Relaxed surfaces of Nd4TeSe5 (P21/m)

Miller indices refer to the conventional cell with roughly a = 7.9 Å, b = 4.2 Å, c = 16.4 Å, beta = 90.3°. A slab's termination, or an adsorbate's site, needn't be the most stable one. Unless it was free, the lattice is the bulk crystal's, which may come from another functional.

A (100) slab (16 Nd, 20 Se and 4 Te atoms), relaxed in r2SCAN+rVV10:
40
Lattice="4.1896 0 0 0 16.4808 0 0 0 31.3295" pbc="T T F"
Te 1.047 10.521 7.762
Se 3.142 15.391 8.589
Se 1.047 3.342 8.852
Nd 1.047 13.326 9.167
Nd 3.142 9.205 9.654
Nd 1.047 0.693 9.938
Se 1.047 7.039 10.282
Nd 3.142 4.543 10.438
Se 3.142 11.985 10.73
Se 3.142 1.692 11.705
Se 1.047 14.72 11.888
Se 3.142 9.354 12.634
Se 1.047 4.577 12.752
Nd 1.047 11.654 12.917
Nd 1.047 7.449 13.437
Nd 3.142 15.752 13.651
Nd 3.142 3.343 14.472
Se 3.142 12.896 14.567
Se 1.047 1.113 14.67
Te 3.142 6.466 15.545
Te 1.047 10.015 15.785
Se 3.142 15.368 16.66
Se 1.047 3.585 16.762
Nd 1.047 13.137 16.858
Nd 1.047 0.728 17.678
Nd 3.142 9.031 17.893
Nd 3.142 4.827 18.412
Se 3.142 11.904 18.577
Se 1.047 7.127 18.696
Se 3.142 1.761 19.441
Se 1.047 14.789 19.625
Se 1.047 4.496 20.599
Nd 1.047 11.938 20.892
Se 3.142 9.441 21.047
Nd 3.142 15.788 21.392
Nd 1.047 7.276 21.676
Nd 3.142 3.154 22.163
Se 3.142 13.139 22.477
Se 1.047 1.09 22.74
Te 3.142 5.96 23.567

A (111) slab (24 Nd, 30 Se and 6 Te atoms), relaxed in r2SCAN+rVV10:
60
Lattice="8.9802 0 0 1.9716 16.8903 0 0 0 25.923" pbc="T T F"
Se 6.984 8.546 7.369
Se 1.745 1.679 7.782
Se 8.419 16.027 7.968
Te 2.63 10.915 8.421
Nd 7.69 6.001 8.468
Se 3.732 14.617 8.623
Se 4.959 5.268 8.888
Nd 4.54 8.286 9.047
Nd 10.016 13.896 9.114
Nd 5.694 16.683 9.136
Nd 8.2 1.035 9.387
Te 1.668 6.856 9.365
Nd 8.897 9.633 9.369
Nd 2.57 3.594 9.719
Se 7.64 12.228 9.758
Se 8.509 3.846 10.391
Nd 4.739 12.512 10.439
Se 5.268 1.977 10.454
Se 6.877 7.551 10.703
Se 1.547 1.096 11.171
Se 9.618 15.74 11.399
Se 5.944 15.026 11.585
Se 4.145 9.493 11.722
Nd 6.004 4.817 11.792
Se 2.347 13.043 11.941
Te 9.392 9.984 12.422
Se 3.094 4.379 12.508
Nd 2.36 7.285 12.626
Nd 8.336 13.15 12.616
Nd 3.334 15.686 12.909
Nd 5.663 0.393 13.014
Nd 0.661 2.929 13.307
Nd 6.637 8.794 13.297
Se 5.903 11.7 13.415
Te 8.585 6.095 13.501
Se 6.651 3.036 13.982
Nd 2.994 11.262 14.131
Se 4.852 6.586 14.201
Se 3.053 1.053 14.338
Se 8.359 0.339 14.524
Se 7.45 14.984 14.752
Se 2.12 8.529 15.22
Nd 4.258 3.567 15.484
Se 9.468 12.233 15.532
Se 3.729 14.102 15.469
Se 1.357 3.851 16.165
Nd 6.427 12.485 16.204
Nd 9.778 15.044 16.536
Nd 9.08 6.447 16.554
Te 7.329 9.223 16.558
Nd 7.961 2.183 16.809
Nd 5.275 16.286 16.787
Nd 4.457 7.794 16.876
Se 4.038 10.811 17.035
Se 5.265 1.462 17.3
Te 6.367 5.164 17.502
Nd 1.307 10.079 17.455
Se 0.578 0.052 17.955
Se 7.252 14.401 18.141
Se 2.013 7.533 18.554

A (11-4) slab (32 Nd, 40 Se and 8 Te atoms), relaxed in r2SCAN+rVV10:
80
Lattice="8.9802 0 0 1.1785 22.1721 0 0 0 26.6117" pbc="T T F"
Se 5.154 12.429 7.661
Te 8.62 19.086 8.331
Nd 3.754 14.768 8.426
Se 7.47 1.351 8.474
Se 8.405 7.886 8.611
Se 3.937 4.42 8.66
Se 3.543 19.282 8.69
Nd 1.557 21.359 8.758
Nd 1.822 6.418 8.943
Nd 4.796 1.728 9.279
Se 4.33 8.056 9.381
Te 0.865 15.22 9.411
Se 5.996 16.029 9.509
Nd 6.589 5.812 9.635
Nd 3.706 10.851 9.667
Se 0.704 11.57 9.675
Se 9.14 4.28 9.841
Nd 7.155 13.164 9.802
Nd 6.063 18.898 10.009
Se 2.101 1.294 10.438
Nd 1.579 18.015 10.745
Se 4.151 13.48 10.882
Nd 8.822 9.168 11.237
Nd 8.152 1.817 11.37
Se 5.67 3.45 11.382
Se 6.252 10.624 11.384
Te 6.728 21.693 11.353
Se 1.251 20.98 11.57
Se 1.826 6.936 11.739
Nd 2.592 3.994 11.752
Nd 1.567 13.307 12.105
Se 7.041 6.796 12.254
Se 4.109 18.578 12.308
Nd 4.489 8.172 12.436
Se 2.508 10.418 12.353
Te 7.851 17.81 12.433
Se 7.579 14.062 12.527
Nd 5.117 15.723 12.454
Nd 3.954 21.511 12.671
Se 2.134 16.059 13.107
Se 9.169 3.773 13.504
Nd 8.528 20.492 13.941
Se 3.724 5.769 14.085
Te 3.452 2.021 14.179
Nd 6.186 4.108 14.157
Nd 6.815 11.66 14.176
Se 7.194 1.254 14.303
Se 8.796 9.414 14.258
Se 4.263 13.036 14.357
Nd 0.756 6.525 14.507
Se 9.477 12.896 14.873
Nd 8.711 15.837 14.86
Se 2.251 21.023 15.042
Se 5.051 9.207 15.228
Se 5.634 16.381 15.23
Nd 3.152 18.015 15.242
Te 5.754 20.311 15.258
Nd 2.482 10.664 15.375
Se 7.152 6.351 15.729
Nd 0.744 1.817 15.866
Se 9.202 18.538 16.174
Nd 5.24 0.933 16.602
Nd 4.148 6.668 16.81
Se 2.163 15.552 16.77
Se 1.619 8.261 16.937
Nd 7.597 8.98 16.944
Nd 4.715 14.019 16.977
Se 5.307 3.803 17.103
Te 1.459 4.611 17.2
Se 6.974 11.775 17.231
Nd 6.507 18.103 17.333
Nd 9.482 13.413 17.669
Se 7.76 0.549 17.921
Nd 1.945 20.644 17.854
Se 2.898 11.946 18.001
Se 7.367 15.411 17.951
Se 3.833 18.48 18.138
Nd 7.55 5.063 18.185
Te 2.683 0.745 18.281
Se 6.149 7.402 18.951

A (11-1) slab (24 Nd, 30 Se and 6 Te atoms), relaxed in r2SCAN+rVV10:
60
Lattice="8.9802 0 0 -1.9377 16.8943 0 0 0 25.9773" pbc="T T F"
Se -0.381 16.668 7.515
Se 5.163 6.611 7.707
Te 0.928 9.386 7.683
Nd 2.291 2.319 8.537
Se 5.31 10.922 8.501
Se 4.194 14.528 8.696
Se 8.465 3.045 8.885
Nd 7.004 8.635 8.95
Nd 7.98 0.127 9.102
Nd 2.636 11.584 9.123
Nd 2.731 7.346 9.324
Se 5.142 1.498 9.475
Nd 1.67 15.729 9.558
Nd 6.017 4.681 9.675
Se 0.255 13.214 9.822
Se 3.04 4.499 10.416
Te -0.217 6.401 10.391
Nd 6.257 13.012 10.4
Se 1.416 0.823 10.762
Se 5.004 7.286 11.122
Se 2.169 9.632 11.294
Te 7.493 10.346 11.563
Se 5.733 15.914 11.795
Nd 0.545 3.484 11.854
Se 3.895 12.351 11.949
Se 1.996 15.414 12.438
Se 6.57 3.984 12.466
Nd 5.663 1.165 12.552
Nd 0.958 12.329 12.652
Nd 4.726 9.604 12.844
Nd 0.367 8.108 13.089
Nd 4.134 5.383 13.281
Nd -0.57 16.548 13.381
Se 3.097 2.298 13.495
Se -1.478 13.728 13.468
Se 1.197 5.361 13.984
Se 8.34 1.798 14.138
Nd 4.548 14.229 14.08
Te 6.579 7.367 14.37
Se 2.923 8.081 14.64
Se 0.088 10.426 14.812
Se 3.677 16.89 15.171
Nd 7.816 4.7 15.533
Te 5.309 11.311 15.542
Se 2.052 13.213 15.518
Se 4.838 4.499 16.112
Nd -0.925 13.031 16.259
Nd 3.422 1.984 16.376
Se -0.05 16.215 16.458
Nd 2.361 10.367 16.61
Nd 8.031 0.691 16.831
Nd 2.456 6.128 16.811
Nd 7.069 9.077 16.984
Se 5.607 14.667 17.049
Se 0.899 3.184 17.237
Se -0.218 6.79 17.432
Nd 2.801 15.394 17.396
Se -0.071 11.101 18.227
Te 4.165 8.326 18.251
Se 5.473 1.045 18.419

A (115) slab (40 Nd, 50 Se and 10 Te atoms), relaxed in r2SCAN+rVV10:
100
Lattice="8.9802 0 0 0.81 24.791 0 0 0 26.8867" pbc="T T F"
Te 4.485 23.158 7.409
Se 2.213 14.59 7.868
Nd 7.053 24.71 8.077
Se 8.213 2.079 8.188
Se 7.808 7.414 8.202
Se 5.905 15.629 8.195
Se 9.344 22.846 8.324
Se 5.776 19.183 8.424
Se 2.824 5.452 8.476
Nd 3.442 17.203 8.46
Nd 8.608 19.956 8.483
Nd 2.882 11.923 8.553
Nd 1.734 0.537 8.821
Nd 4.966 7.298 8.941
Se 5.769 10.452 8.854
Te 4.376 2.142 9.05
Se 9.318 17.232 8.969
Nd 9.011 4.944 9.11
Se 2.631 9.142 9.169
Nd 6.591 13.184 9.31
Te 2.388 20.08 10.016
Se 9.291 12.082 10.062
Nd 5.057 21.632 10.12
Nd 8.998 9.09 10.237
Se 6.36 4.854 10.488
Nd 6.813 17.254 10.602
Nd 1.309 14.912 10.72
Se 4.007 13.037 10.813
Se 6.878 23.956 10.819
Se 0.963 2.71 10.973
Se 7.581 20.27 11.092
Nd 3.386 4.394 11.157
Se 3.795 16.537 11.157
Nd 6.956 2.1 11.291
Nd 9.448 22.584 11.351
Se 0.849 6.517 11.521
Te 3.188 24.017 11.497
Nd 4.507 10.207 11.613
Se 7.36 14.501 11.688
Se 4.472 7.238 11.78
Se 7.244 9.376 12.597
Te 9.354 17.394 12.787
Se 4.417 2.08 12.895
Nd 7.26 6.378 12.882
Nd 3.121 18.89 12.879
Se 1.918 10.161 12.99
Nd 8.421 12.095 13.206
Se 4.926 21.168 13.208
Nd 4.806 14.583 13.288
Se 8.772 24.784 13.368
Se 1.811 13.848 13.519
Nd 5.778 24.049 13.599
Nd 1.352 1.746 13.681
Se 5.658 17.464 13.679
Se 7.855 3.68 13.896
Nd 2.513 7.464 14.005
Se 5.356 11.761 13.992
Nd 7.462 19.743 14.008
Te 1.229 21.239 14.1
Se 2.529 4.465 14.29
Se 5.302 6.604 15.107
Se 3.223 24.131 15.199
Nd 5.266 3.634 15.274
Se 8.924 7.325 15.366
Te 7.395 14.616 15.39
Nd 1.135 16.049 15.536
Nd 2.817 11.742 15.596
Nd 6.387 9.447 15.73
Se 6.789 22.096 15.73
Se 3.003 18.363 15.795
Se 8.81 11.132 15.913
Se 5.766 0.804 16.073
Se 3.705 14.676 16.068
Nd 9.275 23.72 16.166
Nd 3.77 21.378 16.285
Se 3.413 8.988 16.399
Nd 0.775 4.751 16.65
Se 0.482 1.759 16.824
Nd 5.527 17.001 16.767
Te 8.195 18.553 16.871
Nd 3.182 0.657 17.576
Se 7.142 4.7 17.717
Nd 0.762 8.898 17.777
Te 5.397 11.699 17.837
Nd 4.807 6.544 17.945
Se 1.265 21.4 17.917
Se 4.004 3.389 18.033
Nd 8.039 13.304 18.066
Nd 6.891 1.919 18.334
Se 6.95 8.389 18.411
Nd 1.975 18.677 18.404
Nd 7.142 21.429 18.427
Se 4.807 19.45 18.463
Se 1.239 15.786 18.563
Se 1.965 6.428 18.685
Se 1.56 11.763 18.699
Se 4.678 23.004 18.691
Nd 3.53 13.922 18.81
Se 8.37 24.043 19.019
Te 6.098 15.475 19.477

A (10-4) slab (48 Nd, 60 Se and 12 Te atoms), relaxed in r2SCAN+rVV10 with the first 44 atoms held:
120
Lattice="8.3793 0 0 0 35.8089 0 0 0 26.5497" pbc="T T F"
Se 3.142 35.796 11.416
Se 7.332 35.796 11.416
Se 1.047 15.217 11.478
Se 5.237 15.217 11.478
Se 1.047 3.222 11.734
Se 5.237 3.222 11.734
Se 1.047 22.31 11.767
Se 5.237 22.31 11.767
Se 1.047 8.968 11.955
Se 5.237 8.968 11.955
Se 3.142 31.769 12.312
Se 7.332 31.769 12.312
Nd 1.047 33.853 12.703
Nd 5.237 33.853 12.703
Nd 3.142 24.024 13
Nd 7.332 24.024 13
Nd 1.047 6.042 13.054
Nd 5.237 6.042 13.054
Te 1.047 26.327 13.108
Te 5.237 26.327 13.108
Nd 1.047 29.692 13.194
Nd 5.237 29.692 13.194
Nd 3.142 14.269 13.355
Nd 7.332 14.269 13.355
Te 3.142 17.635 13.442
Te 7.332 17.635 13.442
Nd 3.142 2.11 13.496
Nd 7.332 2.11 13.496
Nd 1.047 19.938 13.55
Nd 5.237 19.938 13.55
Nd 3.142 10.109 13.847
Nd 7.332 10.109 13.847
Se 1.047 12.193 14.238
Se 5.237 12.193 14.238
Se 3.142 34.994 14.594
Se 7.332 34.994 14.594
Se 3.142 4.93 14.816
Se 7.332 4.93 14.816
Se 3.142 21.651 14.782
Se 7.332 21.651 14.782
Se 1.047 8.165 15.134
Se 5.237 8.165 15.134
Se 3.142 28.745 15.071
Se 7.332 28.745 15.071
Se 7.329 6.501 7.795
Se 5.243 21.758 7.81
Se 1.039 10.378 8.207
Se 5.249 10.398 8.212
Se 1.034 15.64 8.206
Se 5.243 15.723 8.22
Se 1.05 29.444 8.189
Se 5.239 29.443 8.187
Se 3.144 2.76 8.448
Se 7.33 2.617 8.47
Nd 0.894 4.786 9.155
Nd 5.394 4.79 9.154
Te 1.051 33.539 9.306
Te 5.237 33.538 9.306
Nd 3.145 31 9.365
Nd 7.335 31.002 9.362
Nd 1.019 13.044 9.467
Nd 5.264 13.078 9.454
Nd 5.222 0.849 9.621
Nd 1.064 0.855 9.624
Nd 7.332 9.016 9.658
Nd 3.318 21.403 9.73
Nd 7.158 21.391 9.737
Te 3.134 24.747 9.681
Te 7.341 24.736 9.719
Nd 3.145 9.39 9.834
Nd 3.128 16.891 10.006
Nd 7.344 16.901 10.015
Se 1.049 19.238 9.981
Nd 5.237 27.046 9.957
Nd 1.048 27.054 9.971
Se 3.143 6.29 10.465
Se 5.234 19.117 10.498
Se 7.333 6.12 11.041
Se 7.319 12.014 11.133
Se 3.153 12.06 11.131
Se 3.146 28.711 11.208
Se 7.329 28.72 11.203
Se 1.05 15.242 15.347
Se 5.233 15.25 15.342
Se 1.06 31.947 15.416
Se 5.226 31.902 15.418
Se 1.046 2.033 15.509
Se 5.236 1.862 16.085
Se 3.145 24.844 16.052
Nd 1.035 27.06 16.535
Nd 5.251 27.071 16.544
Nd 3.142 16.915 16.592
Nd 7.331 16.908 16.578
Se 7.33 24.723 16.569
Nd 5.234 34.572 16.716
Te 1.038 19.226 16.831
Nd 1.221 22.571 16.813
Nd 5.061 22.559 16.82
Nd 3.158 7.303 16.929
Nd 7.315 7.298 16.925
Te 5.246 19.215 16.869
Nd 1.048 34.945 16.892
Nd 3.115 30.884 17.096
Nd 7.361 30.918 17.083
Te 3.142 10.423 17.244
Te 7.329 10.422 17.243
Nd 1.044 12.959 17.187
Nd 5.234 12.962 17.185
Nd 2.985 3.363 17.396
Nd 7.485 3.367 17.395
Se 5.235 5.393 18.102
Se 1.049 5.536 18.08
Se 3.136 28.239 18.33
Se 7.345 28.321 18.344
Se 3.131 33.564 18.338
Se 7.34 33.583 18.343
Se 3.14 14.519 18.363
Se 7.329 14.518 18.361
Se 3.136 22.204 18.74
Se 1.05 1.652 18.754

A (302) slab (40 Nd, 50 Se and 10 Te atoms), relaxed in r2SCAN+rVV10 with the first 68 atoms held:
100
Lattice="4.1896 0 0 0 51.9143 0 0 0 33.0453" pbc="T T F"
Nd 1.047 17.013 12.026
Se 1.047 49.041 12.063
Te 1.047 9.62 12.21
Nd 1.047 12.904 12.288
Se 1.047 37.532 12.803
Nd 3.142 2.786 13.193
Te 3.142 6.07 13.271
Se 3.142 18.563 13.417
Se 1.047 41.427 13.423
Nd 1.047 24.675 13.54
Nd 3.142 50.592 13.455
Se 1.047 21.633 13.726
Nd 1.047 46.494 13.95
Se 1.047 0.73 14.001
Se 3.142 33.072 14.001
Nd 3.142 39.223 14.052
Se 3.142 12.17 14.277
Nd 3.142 9.127 14.462
Nd 1.047 35.125 14.548
Se 1.047 15.239 14.585
Se 3.142 44.289 14.579
Te 1.047 27.732 14.732
Nd 1.047 31.016 14.809
Se 3.142 48.185 15.199
Se 1.047 3.729 15.325
Nd 3.142 20.898 15.714
Te 3.142 24.182 15.792
Se 1.047 7.625 15.945
Se 3.142 36.675 15.939
Nd 3.142 16.789 15.976
Nd 1.047 42.787 16.061
Se 1.047 39.745 16.247
Nd 1.047 12.691 16.472
Se 1.047 18.842 16.523
Se 3.142 51.184 16.523
Nd 3.142 5.421 16.574
Se 3.142 30.282 16.798
Nd 3.142 27.239 16.984
Nd 1.047 1.323 17.069
Se 3.142 10.487 17.1
Se 1.047 33.351 17.106
Te 1.047 45.844 17.253
Nd 1.047 49.128 17.331
Se 3.142 14.383 17.721
Se 1.047 21.841 17.846
Nd 3.142 39.01 18.236
Te 3.142 42.294 18.314
Se 3.142 2.873 18.461
Se 1.047 25.737 18.467
Nd 3.142 34.901 18.498
Nd 1.047 8.985 18.583
Se 1.047 5.942 18.769
Se 3.142 17.382 19.044
Nd 1.047 30.803 18.993
Se 1.047 36.954 19.044
Nd 3.142 23.533 19.095
Se 3.142 48.394 19.32
Nd 3.142 45.351 19.505
Nd 1.047 19.435 19.591
Se 3.142 28.599 19.622
Se 1.047 51.463 19.628
Te 1.047 12.042 19.775
Nd 1.047 15.326 19.852
Se 3.142 32.495 20.242
Nd 3.142 5.208 20.758
Te 3.142 8.492 20.835
Nd 3.142 1.099 21.019
Se 3.142 20.985 20.982
Se 1.047 1.28 7.826
Se 3.142 48.699 8.739
Se 3.142 5.731 9.04
Nd 3.142 2.768 9.147
Nd 1.047 50.838 9.5
Te 1.047 43.724 9.634
Nd 1.047 46.906 9.92
Se 1.047 19.418 10.376
Nd 1.047 6.373 10.903
Se 3.142 0.323 10.956
Se 1.047 3.426 11.221
Se 3.142 14.783 11.254
Nd 3.142 20.985 11.656
Se 3.142 23.992 11.671
Se 3.142 46.109 11.817
Nd 3.142 43.167 11.852
Se 1.047 23.917 21.228
Nd 1.047 26.859 21.194
Se 1.047 46.035 21.374
Nd 1.047 49.041 21.389
Se 1.047 3.329 21.791
Se 3.142 14.686 21.825
Nd 3.142 11.739 22.142
Se 1.047 17.789 22.089
Se 3.142 50.609 22.669
Nd 3.142 23.12 23.126
Te 3.142 26.303 23.411
Nd 3.142 19.188 23.545
Nd 1.047 15.344 23.899
Se 1.047 12.381 24.005
Se 1.047 21.328 24.306
Se 3.142 16.832 25.22

A (016) slab (40 Nd, 50 Se and 10 Te atoms), relaxed in r2SCAN+rVV10:
100
Lattice="7.9429 0 0 0.0192 30.0587 0 0 0 27.0797" pbc="T T F"
Se 6.649 23.439 7.839
Se 3.926 14.15 8.091
Se 1.273 19.15 8.114
Nd 5.34 25.92 8.09
Nd 2.56 16.65 8.173
Se 4.86 28.945 8.23
Te 7.928 4.409 8.601
Se 2.943 24.114 8.701
Te 0.236 27.314 8.748
Nd 0.919 21.909 8.986
Nd 2.213 29.709 9.035
Nd 5.922 2.288 9.077
Se 5 6.939 9.095
Se 3.021 2.356 9.238
Nd 6.44 9.352 9.404
Se 7.2 12.255 9.601
Se 1.031 7.737 9.857
Se 4.242 17.598 10.05
Nd 2.186 12.882 10.111
Nd 5.801 15.138 10.111
Nd 2.76 5.383 10.151
Se 0.873 15.605 10.213
Nd 5.122 22.689 10.25
Se 3.922 10.589 10.334
Se 6.702 20.257 10.263
Te 7.89 0.913 10.933
Se 5.032 25.768 10.867
Nd 2.038 25.995 10.985
Nd 1.029 18.521 11.141
Se 2.831 20.887 11.085
Nd 5.954 28.599 11.072
Nd 6.776 6.028 11.256
Se 5.147 3.601 11.5
Te 0.034 23.691 11.467
Se 3.019 28.822 11.572
Se 4.052 14.108 12.136
Se 6.908 8.973 12.183
Nd 2.102 9.237 12.204
Se 1.186 4.138 12.322
Nd 2.942 1.793 12.369
Nd 5.918 11.765 12.401
Nd 5.077 19.251 12.457
Se 6.746 16.763 12.552
Se 3.815 6.914 12.665
Se 1.043 12.025 12.737
Te 7.918 27.421 13.191
Se 4.993 22.248 13.304
Nd 1.078 14.956 13.426
Se 2.739 17.419 13.428
Nd 2.05 22.51 13.487
Nd 5.912 25.067 13.593
Se 5.204 0.099 13.652
Nd 6.865 2.562 13.654
Se 2.969 25.33 13.776
Te 0.044 20.156 13.889
Se 6.9 5.494 14.343
Se 4.128 10.605 14.414
Se 1.197 0.756 14.528
Nd 2.886 28.326 14.622
Nd 2.025 5.754 14.678
Nd 5 15.726 14.711
Se 6.757 13.38 14.758
Se 3.891 3.411 14.944
Nd 5.841 8.282 14.876
Se 1.035 8.546 14.897
Se 4.943 18.756 15.508
Se 2.796 13.918 15.579
Te 7.928 23.886 15.612
Nd 1.167 11.49 15.824
Nd 6.933 29.056 15.938
Nd 2.008 18.979 16.008
Se 5.131 26.69 15.994
Te 0.053 16.606 16.147
Nd 5.924 21.582 16.095
Se 2.93 21.809 16.212
Se 4.021 6.93 16.746
Nd 2.84 24.889 16.83
Se 1.26 27.321 16.817
Se 7.07 1.913 16.867
Nd 5.183 12.135 16.929
Nd 2.142 2.381 16.968
Nd 5.757 4.637 16.969
Se 3.72 29.979 17.03
Se 6.912 9.782 17.223
Se 0.743 5.263 17.479
Nd 1.503 8.167 17.676
Se 4.922 15.163 17.842
Se 2.943 10.58 17.984
Nd 2.021 15.231 18.002
Nd 5.749 17.869 18.045
Nd 7.043 25.668 18.094
Te 7.726 20.263 18.331
Se 5.019 23.463 18.378
Te 0.015 13.109 18.479
Se 3.102 18.632 18.85
Nd 5.383 0.869 18.906
Se 4.017 3.368 18.988
Nd 2.622 21.657 18.989
Se 6.689 28.427 18.965
Se 1.313 24.139 19.241

A (001) slab (16 Nd, 20 Se and 4 Te atoms), relaxed in r2SCAN+rVV10 with the first 20 atoms held:
40
Lattice="7.9429 0 0 0 8.3793 0 0 0 32.0008" pbc="T T F"
Nd 2.902 1.047 13.09
Nd 2.902 5.237 13.09
Se 5.152 3.142 13.262
Se 5.152 7.332 13.262
Se 1.197 3.142 14.32
Se 1.197 7.332 14.32
Nd 6.822 1.047 14.568
Nd 6.822 5.237 14.568
Se 3.922 1.047 16.091
Se 3.922 5.237 16.091
Se 6.965 3.142 16.772
Se 6.965 7.332 16.772
Nd 2.124 3.142 17.144
Nd 2.124 7.332 17.144
Nd 5.818 1.047 18.561
Nd 5.818 5.237 18.561
Se 0.978 1.047 18.932
Se 0.978 5.237 18.932
Se 4.021 3.142 19.613
Se 4.021 7.332 19.613
Te 0.411 3.142 7.575
Se 4.938 0.962 8.363
Se 4.938 5.322 8.363
Nd 2.181 1.178 9.069
Nd 2.181 5.106 9.069
Nd 5.977 3.142 9.979
Nd 5.708 7.332 10.272
Se 3.076 3.142 10.856
Se 2.876 7.332 10.853
Te 7.89 1.027 11.368
Te 7.89 5.257 11.368
Nd 1.125 3.142 21.058
Se 6.738 1.194 21.445
Se 6.738 5.09 21.445
Nd 0.992 7.332 21.448
Nd 4.775 3.142 22.305
Nd 4.911 7.332 22.453
Se 2.751 1.084 22.654
Se 2.751 5.201 22.654
Te 7.35 7.332 24.195

A (21-1) slab (32 Nd, 40 Se and 8 Te atoms), relaxed in r2SCAN+rVV10:
80
Lattice="11.5457 0 0 -3.0274 16.7334 0 0 0 26.4736" pbc="T T F"
Se 5.381 7.051 7.559
Se -0.222 13.352 8.292
Te -0.336 6.285 8.391
Se 5.501 11.778 8.439
Nd 8.31 12.973 8.446
Nd 2.628 7.225 8.524
Nd 2.571 12.333 8.62
Se 3.434 14.987 8.57
Se 1.357 1.028 8.743
Nd 0.739 16.187 8.805
Te 9.313 10.178 9.085
Se 6.962 15.465 9.092
Se 5.258 1.875 9.421
Nd 6.414 9.083 9.441
Se 8.497 3.647 9.538
Nd 7.944 0.744 9.649
Se 2.849 4.606 9.581
Nd 5.789 4.937 9.631
Nd 0.154 3.496 9.933
Se 1.466 9.797 9.852
Se 4.195 7.539 10.851
Nd 5.374 13.679 10.937
Nd -0.736 7.979 10.992
Nd -0.381 12.236 11.193
Se 8.535 13.482 11.236
Nd -2.4 16.424 11.22
Te 7.872 6.913 11.263
Se 2.655 12.545 11.484
Se 0.384 15.426 11.474
Se 9.982 1.53 11.666
Te 6.168 10.736 12.1
Se 4.027 16.153 12.073
Nd 4.758 1.393 12.309
Se 2.01 2.382 12.322
Se -0.322 5.26 12.302
Nd 2.753 5.501 12.429
Nd 3.244 9.737 12.419
Se 5.455 4.277 12.483
Nd 8.566 3.946 12.576
Se -1.681 10.194 13.005
Se 1.077 8.036 13.469
Nd 2.376 14.284 13.897
Nd 8.189 12.729 14.044
Se 5.487 13.953 13.991
Nd 7.698 8.493 14.054
Nd 9.212 0.104 14.164
Se -0.282 12.97 14.172
Se -2.613 15.848 14.151
Se 6.915 2.077 14.4
Te 4.774 7.494 14.374
Se 0.96 16.7 14.807
Se 10.558 2.803 14.999
Se 8.287 5.685 14.99
Se 2.407 4.748 15.238
Te 3.07 11.317 15.21
Nd 1.796 1.806 15.254
Nd -0.223 5.994 15.281
Nd 5.568 4.551 15.536
Nd 0.133 10.251 15.481
Se 6.747 10.69 15.622
Nd -0.757 14.733 16.541
Se 9.476 8.433 16.622
Nd 6.025 0.753 16.824
Nd 5.153 13.293 16.843
Se 8.093 13.624 16.892
Se 2.445 14.583 16.935
Nd 4.528 9.147 17.032
Se 5.684 16.355 17.053
Se 3.98 2.765 17.382
Te 1.629 8.051 17.389
Se 1.067 0.468 17.731
Nd 10.203 2.043 17.669
Se 7.508 3.243 17.904
Nd 8.371 5.897 17.853
Nd 8.314 11.005 17.949
Nd 2.632 5.256 18.028
Se 5.441 6.452 18.034
Te -0.267 11.945 18.083
Se -0.382 4.878 18.182
Se 5.561 11.179 18.914

A (013) slab (32 Nd, 40 Se and 8 Te atoms), relaxed in r2SCAN+rVV10:
80
Lattice="7.9429 0 0 0.0192 20.7267 0 0 0 28.3753" pbc="T T F"
Te 7.484 0.925 7.586
Se 4.334 11.15 7.899
Se 1.137 4.108 8.001
Se 2.897 14.384 7.981
Se 1.036 9.117 8.895
Nd 1.547 12.032 8.886
Nd 5.814 19.499 8.899
Se 2.888 19.631 8.881
Nd 2.566 1.873 8.969
Nd 5.94 9.1 9.019
Se 5.201 16.597 9.199
Se 6.71 6.212 9.308
Nd 2.304 16.832 9.458
Nd 1.776 6.397 9.565
Nd 5.09 13.416 9.639
Nd 6.79 3.2 9.699
Te 0.102 14.638 10.329
Se 3.855 4.321 10.476
Se 5.023 0.897 10.677
Se 6.911 11.168 10.683
Te 7.925 18.843 11.045
Se 4.024 8.437 11.09
Se 1.086 1.608 11.31
Se 2.894 11.884 11.326
Nd 1.172 9.569 12.04
Nd 5.92 16.661 12.021
Nd 5.809 6.306 12.086
Nd 2.868 20.071 12.08
Se 0.976 6.564 12.318
Se 2.975 17.014 12.278
Se 6.953 3.624 12.721
Se 4.978 13.932 12.68
Nd 2.156 3.885 12.913
Nd 2.002 14.273 12.89
Nd 6.755 0.575 13.042
Nd 5.118 10.789 13.007
Se 6.789 8.511 13.866
Se 5.126 18.971 13.859
Se 3.932 1.787 13.987
Te 0.058 12.075 13.976
Se 4.011 5.835 14.388
Te 7.904 16.273 14.399
Se 2.836 9.378 14.517
Se 1.173 19.838 14.51
Nd 1.188 7.047 15.334
Nd 2.844 17.559 15.368
Nd 5.787 3.737 15.462
Nd 5.961 14.075 15.485
Se 0.99 3.998 15.654
Se 2.984 14.416 15.695
Se 6.967 1.058 16.058
Se 4.988 11.334 16.097
Nd 2.134 1.316 16.29
Nd 5.094 8.278 16.296
Nd 6.791 18.78 16.336
Nd 2.042 11.688 16.355
Se 5.069 16.464 17.049
Se 6.857 6.014 17.066
Te 0.037 9.505 17.331
Se 3.938 19.911 17.286
Se 2.92 6.725 17.698
Se 1.051 17.18 17.693
Se 4.087 3.301 17.899
Te 7.86 13.711 18.046
Nd 1.153 4.421 18.676
Nd 2.872 14.932 18.737
Nd 6.167 1.225 18.81
Nd 5.658 11.516 18.918
Se 1.233 1.41 19.067
Se 2.761 11.751 19.176
Nd 5.377 5.749 19.406
Nd 2.022 19.249 19.356
Se 5.074 8.718 19.495
Nd 2.148 8.849 19.476
Nd 6.415 16.316 19.489
Se 6.926 19.232 19.48
Se 6.806 3.514 20.374
Se 5.065 13.964 20.394
Se 3.628 17.199 20.477
Te 0.459 6.697 20.79
